Relaxed structures from a DFT study of the aqueous cleavage of the Si-N bond of Si(NHSiH3)F2-NHSiH3 (a cluster model of silicon nitride) by acid hydrolysis with H3O⁺; 3 further explicit waters

They can include metastable forms and fragments. Learned potentials proposed many of the starting structures.

The reactants' complex (2 F, 17 H, 2 N, 4 O and 3 Si atoms, charge +1, singlet), relaxed in B3LYP-D4 in a continuum of water:
28
pbc="F F F"
F 1.703 -0.142 1.191
Si 1.183 -0.413 -0.321
F 0.564 -1.902 -0.16
N 2.545 -0.353 -1.309
Si 2.705 -0.15 -3.036
N -0.078 0.59 -0.789
Si -0.08 2.205 -1.442
O -1.992 -0.461 2.326
O -0.24 1.37 2.743
O -2.909 -0.141 -0.087
O -0.708 -2.681 2.301
H 3.429 -0.528 -0.823
H 3.261 -1.374 -3.665
H 3.609 0.985 -3.339
H 1.354 0.118 -3.576
H -1.022 0.235 -0.579
H 1.326 2.596 -1.689
H -0.845 2.25 -2.713
H -0.703 3.16 -0.492
H -1.299 0.276 2.502
H -2.379 -0.322 1.397
H -1.499 -1.362 2.324
H -0.105 1.555 3.686
H 0.611 1.022 2.423
H -3.556 0.576 -0.188
H -3.343 -0.932 -0.445
H -0.248 -2.714 1.443
H -1.283 -3.463 2.316

The products' complex (2 F, 17 H, 2 N, 4 O and 3 Si atoms, charge +1, singlet), relaxed in B3LYP-D4 in a continuum of water:
28
pbc="F F F"
F -2.62 -1.867 -0.048
Si -0.938 -1.739 -0.137
F -1.047 -0.724 -1.418
N 1.005 -1.56 -0.271
Si 2 -1.917 1.195
N -0.337 2.516 -0.423
Si -2.075 2.309 -0.957
O 1.686 0.954 -1.618
O -0.819 -1.05 1.378
O -0.717 -3.356 -0.424
O 0.015 1.495 2.132
H 1.239 -0.613 -0.627
H 3.361 -2.251 0.72
H 1.403 -3.067 1.9
H 2.029 -0.7 2.025
H -0.193 2.225 0.583
H -2.718 3.609 -0.685
H -2.046 1.994 -2.395
H -2.64 1.233 -0.128
H 1.298 -2.182 -1.035
H 0.351 1.942 -0.968
H -1.53 -3.882 -0.439
H 0.946 1.487 2.402
H -0.02 3.491 -0.502
H 2.562 1.344 -1.468
H -1.651 -1.032 1.877
H -0.191 0.561 1.904
H 1.647 0.781 -2.572

An intermediate (2 F, 17 H, 2 N, 4 O and 3 Si atoms, charge +1, singlet), relaxed in B3LYP-D4 in a continuum of water:
28
pbc="F F F"
F 0.731 2.462 -0.92
Si 0.833 0.798 -0.717
F 2.206 0.687 -1.685
N -0.223 0.522 -2.33
Si -1.974 0.084 -2.158
N 2.027 1.041 0.804
Si 1.374 0.76 2.472
O -2.183 -0.95 1.69
O 0.958 -1.008 -0.504
O -0.557 0.738 0.295
O -0.432 -2.699 0.686
H 0.248 -0.19 -2.902
H -2.47 -0.144 -3.534
H -2.674 1.227 -1.547
H -2.063 -1.156 -1.371
H 2.397 1.999 0.743
H 0.819 -0.602 2.528
H 2.534 0.882 3.385
H 0.386 1.814 2.76
H -0.144 1.381 -2.89
H -2.065 -0.782 2.637
H -1.618 -0.28 1.234
H 0.336 -1.701 0
H 2.854 0.448 0.657
H -0.951 1.61 0.446
H 1.681 -1.473 -0.954
H -0.869 -3.283 0.047
H -1.162 -2.185 1.129

An intermediate (2 F, 17 H, 2 N, 4 O and 3 Si atoms, charge +1, singlet), relaxed in B3LYP-D4 in a continuum of water:
28
pbc="F F F"
F 0.747 2.425 -0.909
Si 0.84 0.743 -0.71
F 2.219 0.682 -1.695
N -0.23 0.52 -2.336
Si -1.976 0.083 -2.159
N 2.042 1.018 0.813
Si 1.377 0.79 2.479
O -2.103 -0.987 1.634
O 0.927 -1.003 -0.496
O -0.567 0.752 0.304
O -0.439 -2.642 0.67
H 0.24 -0.182 -2.92
H -2.482 -0.15 -3.532
H -2.679 1.227 -1.552
H -2.071 -1.155 -1.37
H 2.432 1.966 0.727
H 0.794 -0.557 2.571
H 2.53 0.91 3.402
H 0.409 1.87 2.74
H -0.15 1.391 -2.877
H -2 -0.851 2.589
H -1.578 -0.261 1.199
H 0.182 -1.894 0.121
H 2.853 0.4 0.681
H -0.934 1.639 0.428
H 1.669 -1.431 -0.946
H -0.87 -3.222 0.019
H -1.179 -2.083 1.125

An intermediate (2 F, 17 H, 2 N, 4 O and 3 Si atoms, charge +1, singlet), relaxed in B3LYP-D4 in a continuum of water:
28
pbc="F F F"
F -0.209 -0.031 1.684
Si 0.31 0.477 0.166
F 0.814 0.834 -1.411
N 0.613 2.073 0.683
Si 1.206 3.412 -0.253
N -1.369 0.029 -0.496
Si -2.705 1.232 -0.158
O -1.914 -2.55 0.686
O 2.825 -1.505 -1.856
O 0.726 -2.98 1.303
O 1.39 -0.868 0.155
H 0.437 2.265 1.668
H 0.31 3.744 -1.388
H 2.566 3.17 -0.796
H 1.264 4.578 0.664
H -1.643 -0.898 -0.092
H -2.745 1.418 1.302
H -2.342 2.463 -0.882
H -3.944 0.623 -0.679
H -2.507 -2.474 1.452
H -2.341 -3.202 0.106
H -1.31 -0.12 -1.513
H 1.97 -1.094 -0.664
H 3.324 -0.753 -2.216
H 0.863 -2.991 2.264
H -0.255 -2.953 1.17
H 1.166 -1.742 0.707
H 3.499 -2.157 -1.605

An intermediate (2 F, 17 H, 2 N, 4 O and 3 Si atoms, charge +1, singlet), relaxed in B3LYP-D4 in a continuum of water:
28
pbc="F F F"
F -0.194 -2.264 0.906
Si -0.7 -0.718 0.389
F -1.048 0.874 -0.161
N -1.929 -0.662 1.572
Si -2.302 -1.849 2.78
N 1.006 -0.079 0.827
Si 1.145 1.628 1.465
O -0.826 -1.251 -1.205
O 0.518 0.066 -2.985
O 2.698 0.018 -1.568
O -0.483 2.342 -2.433
H -2.498 0.183 1.591
H -1.163 -2.106 3.697
H -2.721 -3.15 2.199
H -3.432 -1.307 3.577
H 1.609 -0.136 -0.024
H 1.169 2.531 0.303
H 2.428 1.665 2.198
H 0.007 1.863 2.369
H 1.442 -0.739 1.484
H -0.06 -0.501 -2.366
H -0.693 -2.205 -1.317
H 1.429 0.07 -2.539
H 0.138 1.022 -2.881
H 3.294 -0.733 -1.725
H 3.262 0.808 -1.606
H -0.847 2.033 -1.578
H -1.252 2.597 -2.967

An intermediate (2 F, 17 H, 2 N, 4 O and 3 Si atoms, charge +1, singlet), relaxed in B3LYP-D4 in a continuum of water:
28
pbc="F F F"
F 1.913 -0.998 -0.038
Si 0.347 -1.078 0.394
F 0.083 -1.37 1.977
N 0.404 0.806 0.778
Si 1.268 1.364 2.276
N 0.408 -2.992 0.114
Si -1.199 -3.853 0.115
O 1.656 2.171 -1.442
O -0.86 -0.983 -0.681
O -0.839 3.361 -1.488
O -2.341 1.124 -1.163
H 0.837 1.277 -0.045
H 2.468 0.523 2.432
H 0.326 1.212 3.401
H 1.627 2.781 2.059
H 0.875 -3.17 -0.786
H -0.924 -5.248 0.519
H -2.066 -3.177 1.096
H -1.726 -3.787 -1.259
H 1.91 1.627 -2.204
H 2.447 2.69 -1.224
H -2.954 1.299 -0.432
H -0.558 1.171 0.805
H -1.393 -0.149 -0.854
H -1.004 3.824 -2.324
H 0.083 3.022 -1.555
H -1.825 1.965 -1.28
H 1.037 -3.413 0.812
